Relaxed structures from a DFT study of Al(C2H5)F2 adsorbed on Al-terminated Al3Ti(110)

They can include metastable forms and reference structures, such as a clean host or a free molecule. Learned potentials proposed many of the starting structures, and made any amorphous part.

A slab (Al67C2F2H5Ti18), relaxed in rev-vdW-DF2 with the first 48 atoms held:
94
Lattice="10.842 0 0 -2.7105 12.9145 0 0 0 25" pbc="T T F"
Al 1.355 2.152 6
Al 4.066 2.152 6
Al 6.776 2.152 6
Al 9.487 2.152 6
Al -1.355 6.457 6
Al 1.355 6.457 6
Al 4.066 6.457 6
Al 6.776 6.457 6
Al -1.355 10.762 6
Al 1.355 10.762 6
Al 4.066 10.762 6
Al 6.776 10.762 6
Al 0 0 7.355
Ti 2.711 0 7.355
Al 5.421 0 7.355
Ti 8.132 0 7.355
Ti 0 4.305 7.355
Al 2.71 4.305 7.355
Ti 5.421 4.305 7.355
Al 8.132 4.305 7.355
Al 0 8.61 7.355
Ti 2.711 8.61 7.355
Al 5.421 8.61 7.355
Ti 8.131 8.61 7.355
Al 1.355 2.152 8.71
Al 4.066 2.152 8.71
Al 6.776 2.152 8.71
Al 9.487 2.152 8.71
Al -1.355 6.457 8.71
Al 1.355 6.457 8.71
Al 4.066 6.457 8.71
Al 6.776 6.457 8.71
Al -1.355 10.762 8.71
Al 1.355 10.762 8.71
Al 4.066 10.762 8.71
Al 6.776 10.762 8.71
Ti 0 0 10.066
Al 2.711 0 10.066
Ti 5.421 0 10.066
Al 8.132 0 10.066
Al 0 4.305 10.066
Ti 2.71 4.305 10.066
Al 5.421 4.305 10.066
Ti 8.132 4.305 10.066
Ti 0 8.61 10.066
Al 2.711 8.61 10.066
Ti 5.421 8.61 10.066
Al 8.131 8.61 10.066
Al 1.363 2.146 11.436
Al 4.07 2.153 11.38
Al 6.78 2.157 11.399
Al 9.491 2.154 11.388
Al -1.357 6.461 11.414
Al 1.351 6.455 11.412
Al 4.06 6.453 11.408
Al 6.773 6.46 11.411
Al -1.349 10.769 11.433
Al 1.359 10.761 11.382
Al 4.069 10.757 11.405
Al 6.78 10.763 11.386
Ti 2.748 0 12.776
Ti 8.138 0.001 12.766
Ti -0.005 4.285 12.8
Ti 5.418 4.302 12.78
Ti 2.707 8.606 12.782
Ti 8.124 8.633 12.798
Al 0.011 -0.001 12.913
Al 5.458 0.001 12.912
Al 2.702 4.264 13.009
Al 8.126 4.321 12.961
Al -0.009 8.644 13.011
Al 5.411 8.597 12.96
Al 4.101 2.131 13.993
Al 6.779 2.155 14.047
Al 9.455 2.16 14.027
Al 1.388 10.782 13.998
Al 6.736 10.755 14.022
Al 1.346 6.447 14.063
Al -1.357 6.463 14.068
Al 4.058 6.453 14.059
Al 6.775 6.462 14.067
Al 4.063 10.767 14.058
Al 1.32 2.114 14.196
Al -1.4 10.787 14.186
Al -0.11 12.89 15.62
F 1.444 1.41 15.942
F -1.325 11.495 15.923
H 5.739 0.402 16.413
C 5.061 0.661 17.245
H 4.853 1.742 17.172
C 1.066 12.74 17.198
H 1.316 11.667 17.31
H 3.137 0.066 18.069
H 5.628 0.508 18.179

A slab (Al67C2F2H5Ti18), relaxed in rev-vdW-DF2 with the first 48 atoms held:
94
Lattice="10.842 0 0 -2.7105 12.9145 0 0 0 25" pbc="T T F"
Al 1.355 2.152 6
Al 4.066 2.152 6
Al 6.776 2.152 6
Al 9.487 2.152 6
Al -1.355 6.457 6
Al 1.355 6.457 6
Al 4.066 6.457 6
Al 6.776 6.457 6
Al -1.355 10.762 6
Al 1.355 10.762 6
Al 4.066 10.762 6
Al 6.776 10.762 6
Al 0 0 7.355
Ti 2.711 0 7.355
Al 5.421 0 7.355
Ti 8.132 0 7.355
Ti 0 4.305 7.355
Al 2.71 4.305 7.355
Ti 5.421 4.305 7.355
Al 8.132 4.305 7.355
Al 0 8.61 7.355
Ti 2.711 8.61 7.355
Al 5.421 8.61 7.355
Ti 8.131 8.61 7.355
Al 1.355 2.152 8.71
Al 4.066 2.152 8.71
Al 6.776 2.152 8.71
Al 9.487 2.152 8.71
Al -1.355 6.457 8.71
Al 1.355 6.457 8.71
Al 4.066 6.457 8.71
Al 6.776 6.457 8.71
Al -1.355 10.762 8.71
Al 1.355 10.762 8.71
Al 4.066 10.762 8.71
Al 6.776 10.762 8.71
Ti 0 0 10.066
Al 2.711 0 10.066
Ti 5.421 0 10.066
Al 8.132 0 10.066
Al 0 4.305 10.066
Ti 2.71 4.305 10.066
Al 5.421 4.305 10.066
Ti 8.132 4.305 10.066
Ti 0 8.61 10.066
Al 2.711 8.61 10.066
Ti 5.421 8.61 10.066
Al 8.131 8.61 10.066
Al 6.778 2.149 11.414
Al 9.49 2.15 11.411
Al 1.361 2.157 11.408
Al 4.07 2.155 11.412
Al 1.351 6.457 11.38
Al 4.059 6.464 11.435
Al 6.772 6.456 11.388
Al 9.483 6.452 11.398
Al -1.359 10.767 11.405
Al 1.351 10.764 11.382
Al 4.059 10.756 11.433
Al 6.772 10.762 11.386
Ti 2.715 0.003 12.782
Ti 0.002 4.308 12.78
Ti 5.426 4.325 12.8
Ti 2.673 8.611 12.776
Ti 8.124 8.609 12.766
Ti 5.429 12.892 12.798
Al -0.037 8.609 12.912
Al 5.41 8.61 12.913
Al 0.01 0.013 12.96
Al 2.719 4.346 13.009
Al 8.137 4.289 12.961
Al 2.719 12.88 13.011
Al 1.319 6.479 13.993
Al 6.807 6.45 14.027
Al 9.482 6.456 14.047
Al 1.322 10.742 13.998
Al 6.816 10.769 14.022
Al 6.777 2.147 14.068
Al 9.488 2.148 14.067
Al 1.363 2.157 14.059
Al 4.074 2.163 14.063
Al -1.353 10.757 14.058
Al 4.1 6.496 14.194
Al 4.11 10.739 14.185
Al 2.824 8.636 15.621
F 3.978 7.199 15.941
F 4.034 10.031 15.924
H -0.308 8.159 16.445
H 0.62 6.831 17.17
C 1.653 8.771 17.204
C 0.389 7.906 17.263
H 1.38 9.836 17.323
H 2.309 8.544 18.067
H -0.165 8.034 18.207

A slab (Al67C2F2H5Ti18), relaxed in rev-vdW-DF2 with the first 48 atoms held:
94
Lattice="10.842 0 0 -2.7105 12.9145 0 0 0 25" pbc="T T F"
Al 1.355 2.152 6
Al 4.066 2.152 6
Al 6.776 2.152 6
Al 9.487 2.152 6
Al -1.355 6.457 6
Al 1.355 6.457 6
Al 4.066 6.457 6
Al 6.776 6.457 6
Al -1.355 10.762 6
Al 1.355 10.762 6
Al 4.066 10.762 6
Al 6.776 10.762 6
Al 0 0 7.355
Ti 2.711 0 7.355
Al 5.421 0 7.355
Ti 8.132 0 7.355
Ti 0 4.305 7.355
Al 2.71 4.305 7.355
Ti 5.421 4.305 7.355
Al 8.132 4.305 7.355
Al 0 8.61 7.355
Ti 2.711 8.61 7.355
Al 5.421 8.61 7.355
Ti 8.131 8.61 7.355
Al 1.355 2.152 8.71
Al 4.066 2.152 8.71
Al 6.776 2.152 8.71
Al 9.487 2.152 8.71
Al -1.355 6.457 8.71
Al 1.355 6.457 8.71
Al 4.066 6.457 8.71
Al 6.776 6.457 8.71
Al -1.355 10.762 8.71
Al 1.355 10.762 8.71
Al 4.066 10.762 8.71
Al 6.776 10.762 8.71
Ti 0 0 10.066
Al 2.711 0 10.066
Ti 5.421 0 10.066
Al 8.132 0 10.066
Al 0 4.305 10.066
Ti 2.71 4.305 10.066
Al 5.421 4.305 10.066
Ti 8.132 4.305 10.066
Ti 0 8.61 10.066
Al 2.711 8.61 10.066
Ti 5.421 8.61 10.066
Al 8.131 8.61 10.066
Al 1.357 2.149 11.414
Al 4.069 2.149 11.411
Al 6.781 2.157 11.408
Al 9.491 2.154 11.412
Al 1.351 6.456 11.386
Al 4.062 6.452 11.405
Al 6.773 6.456 11.379
Al 9.48 6.464 11.434
Al -1.362 10.757 11.435
Al 1.351 10.763 11.388
Al 4.062 10.767 11.404
Al 6.773 10.764 11.379
Ti 8.134 0.003 12.781
Ti 0.006 4.324 12.799
Ti 5.424 4.306 12.779
Ti 2.703 8.61 12.768
Ti 8.096 8.609 12.769
Ti 0.006 12.891 12.8
Al -0.011 8.611 12.913
Al 5.386 8.609 12.913
Al 5.429 0.012 12.961
Al 2.718 4.29 12.962
Al 8.14 4.344 13.009
Al -2.703 12.878 13.012
Al 1.39 6.449 14.024
Al 6.741 6.478 13.993
Al 6.74 10.742 13.993
Al 1.388 10.768 14.027
Al 1.355 2.147 14.068
Al 4.066 2.148 14.067
Al 6.783 2.156 14.06
Al 9.495 2.161 14.063
Al 4.065 6.46 14.057
Al 4.065 10.758 14.056
Al -1.316 6.492 14.189
Al -1.321 10.729 14.194
Al 8.229 8.607 15.607
F -1.416 7.205 15.93
F -1.441 10.024 15.939
H 5.994 8.985 16.796
H 6.324 6.444 16.936
C 6.957 8.546 17.116
C 6.721 7.141 17.696
H 7.341 9.219 17.905
H 7.653 6.697 18.077
H 5.994 7.15 18.524

A slab (Al67C2F2H5Ti18), relaxed in rev-vdW-DF2 with the first 48 atoms held:
94
Lattice="10.842 0 0 -2.7105 12.9145 0 0 0 25" pbc="T T F"
Al 1.355 2.152 6
Al 4.066 2.152 6
Al 6.776 2.152 6
Al 9.487 2.152 6
Al -1.355 6.457 6
Al 1.355 6.457 6
Al 4.066 6.457 6
Al 6.776 6.457 6
Al -1.355 10.762 6
Al 1.355 10.762 6
Al 4.066 10.762 6
Al 6.776 10.762 6
Al 0 0 7.355
Ti 2.711 0 7.355
Al 5.421 0 7.355
Ti 8.132 0 7.355
Ti 0 4.305 7.355
Al 2.71 4.305 7.355
Ti 5.421 4.305 7.355
Al 8.132 4.305 7.355
Al 0 8.61 7.355
Ti 2.711 8.61 7.355
Al 5.421 8.61 7.355
Ti 8.131 8.61 7.355
Al 1.355 2.152 8.71
Al 4.066 2.152 8.71
Al 6.776 2.152 8.71
Al 9.487 2.152 8.71
Al -1.355 6.457 8.71
Al 1.355 6.457 8.71
Al 4.066 6.457 8.71
Al 6.776 6.457 8.71
Al -1.355 10.762 8.71
Al 1.355 10.762 8.71
Al 4.066 10.762 8.71
Al 6.776 10.762 8.71
Ti 0 0 10.066
Al 2.711 0 10.066
Ti 5.421 0 10.066
Al 8.132 0 10.066
Al 0 4.305 10.066
Ti 2.71 4.305 10.066
Al 5.421 4.305 10.066
Ti 8.132 4.305 10.066
Ti 0 8.61 10.066
Al 2.711 8.61 10.066
Ti 5.421 8.61 10.066
Al 8.131 8.61 10.066
Al 1.351 2.147 11.406
Al 4.062 2.151 11.381
Al 6.769 2.159 11.433
Al 9.483 2.151 11.386
Al 1.351 6.462 11.401
Al 4.062 6.459 11.377
Al 6.769 6.452 11.436
Al 9.482 6.458 11.387
Al -1.353 10.759 11.411
Al 1.36 10.766 11.408
Al 4.07 10.764 11.412
Al 6.778 10.759 11.414
Ti 2.713 0.001 12.781
Ti 8.136 0.02 12.799
Ti -0.007 4.306 12.768
Ti 5.385 4.305 12.771
Ti 2.713 8.612 12.779
Ti 8.137 8.587 12.8
Al 2.675 4.303 12.914
Al 8.12 4.306 12.913
Al 5.429 0.039 13.009
Al 0.008 8.623 12.959
Al 5.428 8.574 13.013
Al -2.704 12.901 12.963
Al 9.52 2.144 14.025
Al 4.028 2.173 13.995
Al 4.032 6.437 13.99
Al -1.321 6.464 14.025
Al 1.354 2.155 14.059
Al 1.354 6.455 14.051
Al -1.356 10.757 14.067
Al 1.363 10.764 14.059
Al 4.073 10.77 14.064
Al 6.776 10.757 14.068
Al 6.812 2.186 14.189
Al 6.814 6.426 14.193
Al 5.524 4.304 15.611
F 6.697 2.885 15.935
F 6.714 5.712 15.934
H 3.386 6.332 16.849
H 3.365 3.772 16.887
C 4.278 4.34 17.142
C 3.896 5.745 17.635
H 4.781 6.324 17.94
H 4.759 3.774 17.961
H 3.208 5.713 18.495

A slab (Al67C2F2H5Ti18), relaxed in rev-vdW-DF2 with the first 48 atoms held:
94
Lattice="10.842 0 0 -2.7105 12.9145 0 0 0 25" pbc="T T F"
Al 1.355 2.152 6
Al 4.066 2.152 6
Al 6.776 2.152 6
Al 9.487 2.152 6
Al -1.355 6.457 6
Al 1.355 6.457 6
Al 4.066 6.457 6
Al 6.776 6.457 6
Al -1.355 10.762 6
Al 1.355 10.762 6
Al 4.066 10.762 6
Al 6.776 10.762 6
Al 0 0 7.355
Ti 2.711 0 7.355
Al 5.421 0 7.355
Ti 8.132 0 7.355
Ti 0 4.305 7.355
Al 2.71 4.305 7.355
Ti 5.421 4.305 7.355
Al 8.132 4.305 7.355
Al 0 8.61 7.355
Ti 2.711 8.61 7.355
Al 5.421 8.61 7.355
Ti 8.131 8.61 7.355
Al 1.355 2.152 8.71
Al 4.066 2.152 8.71
Al 6.776 2.152 8.71
Al 9.487 2.152 8.71
Al -1.355 6.457 8.71
Al 1.355 6.457 8.71
Al 4.066 6.457 8.71
Al 6.776 6.457 8.71
Al -1.355 10.762 8.71
Al 1.355 10.762 8.71
Al 4.066 10.762 8.71
Al 6.776 10.762 8.71
Ti 0 0 10.066
Al 2.711 0 10.066
Ti 5.421 0 10.066
Al 8.132 0 10.066
Al 0 4.305 10.066
Ti 2.71 4.305 10.066
Al 5.421 4.305 10.066
Ti 8.132 4.305 10.066
Ti 0 8.61 10.066
Al 2.711 8.61 10.066
Ti 5.421 8.61 10.066
Al 8.131 8.61 10.066
Al 1.357 2.149 11.413
Al 4.069 2.149 11.411
Al 6.781 2.157 11.408
Al 9.491 2.154 11.412
Al 1.351 6.456 11.386
Al 4.062 6.452 11.404
Al 6.772 6.456 11.379
Al 9.48 6.464 11.434
Al -1.362 10.756 11.435
Al 1.351 10.763 11.388
Al 4.062 10.767 11.404
Al 6.772 10.764 11.379
Ti 8.134 0.003 12.781
Ti 0.005 4.324 12.799
Ti 5.423 4.306 12.779
Ti 2.703 8.61 12.768
Ti 8.095 8.608 12.769
Ti 0.006 12.891 12.8
Al -0.012 8.611 12.913
Al 5.385 8.609 12.913
Al 5.428 0.012 12.961
Al 2.717 4.29 12.962
Al 8.139 4.344 13.009
Al -2.703 12.878 13.012
Al 1.389 6.449 14.024
Al 6.74 6.478 13.992
Al 6.74 10.742 13.993
Al 1.387 10.768 14.027
Al 1.355 2.147 14.068
Al 4.065 2.148 14.067
Al 6.783 2.156 14.06
Al 9.495 2.162 14.063
Al 4.064 6.46 14.057
Al 4.064 10.758 14.056
Al -1.317 6.492 14.189
Al -1.321 10.729 14.194
Al 8.228 8.606 15.608
F -1.418 7.204 15.931
F -1.441 10.024 15.938
H 6.007 9.022 16.811
H 6.267 6.476 16.925
C 6.961 8.556 17.121
C 6.692 7.152 17.689
H 7.366 9.211 17.914
H 7.615 6.678 18.053
H 5.975 7.171 18.526
